Relaxed surfaces of NiFe2 (P-3m1)

Miller indices refer to the conventional cell with roughly a = 2.5 Å, c = 6.2 Å. A slab's termination, or an adsorbate's site, needn't be the most stable one. Unless it was free, the lattice is the bulk crystal's, which may come from another functional.

A (01-11) slab (12 Fe and 6 Ni atoms, net moment 39.1 μB), relaxed in r2SCAN:
18
Lattice="2.5381 0 0 -1.269 6.5761 0 0 0 24.521" pbc="T T F"
Fe 1.269 1.84 6.986
Fe 0 4.094 6.991
Ni 1.269 6.286 7.202
Fe 0 2.708 9.066
Fe 1.269 4.963 9.147
Ni 1.269 0.58 9.182
Ni 0 1.41 11.23
Fe 1.269 3.554 11.183
Fe 0 5.828 11.248
Fe 0 0.119 13.338
Ni 1.269 2.264 13.291
Fe 0 4.421 13.273
Ni 0 3.093 15.339
Fe 1.269 5.287 15.374
Fe 1.269 0.965 15.455
Ni 1.269 3.963 17.319
Fe 0 1.833 17.535
Fe 0 6.155 17.53

A (0001) slab (6 Fe and 3 Ni atoms, net moment 19.3 μB), relaxed in r2SCAN with the first 3 atoms held:
9
Lattice="2.5381 0 0 -1.269 2.1981 0 0 0 30.7019" pbc="T T F"
Ni 0 0 13.268
Fe 0 1.465 15.3
Fe 1.269 0.733 17.434
Ni 0 0 7.137
Fe 0 1.465 9.098
Fe 1.269 0.733 11.238
Ni 0 0 19.466
Fe 0 1.465 21.493
Fe 1.269 0.733 23.611

A (10-10) slab (10 Fe and 5 Ni atoms, net moment 32.6 μB), relaxed in r2SCAN:
15
Lattice="2.5381 0 0 0 6.1979 0 0 0 24.3976" pbc="T T F"
Fe 0 4.016 7.153
Ni 1.269 6.006 7.935
Fe 0 1.861 8.332
Fe 1.269 3.997 9.263
Ni 0 6.109 10.019
Fe 1.269 1.973 10.631
Fe 0 4.129 11.503
Ni 1.269 0 12.199
Fe 0 2.069 12.894
Fe 1.269 4.225 13.766
Ni 0 0.089 14.379
Fe 1.269 2.201 15.135
Fe 0 4.337 16.065
Ni 1.269 0.192 16.462
Fe 0 2.182 17.244

A (01-12) slab (12 Fe and 6 Ni atoms, net moment 39.3 μB), relaxed in r2SCAN with the first 8 atoms held:
18
Lattice="2.5381 0 0 0 7.5987 0 0 0 24.3193" pbc="T T F"
Fe 1.269 4.624 10.078
Ni 0 2.543 10.656
Fe 1.269 0.462 11.234
Fe 0 5.896 11.871
Ni 1.269 3.815 12.449
Fe 0 1.734 13.026
Fe 1.269 7.168 13.664
Ni 0 5.087 14.241
Ni 0 7.462 7.323
Fe 1.269 5.374 7.667
Fe 0 3.293 8.23
Ni 1.269 1.309 8.871
Fe 0 6.786 9.483
Fe 1.269 3.016 14.824
Fe 0 0.819 15.529
Ni 1.269 6.371 15.939
Fe 0 4.411 16.638
Fe 1.269 2.312 17.149
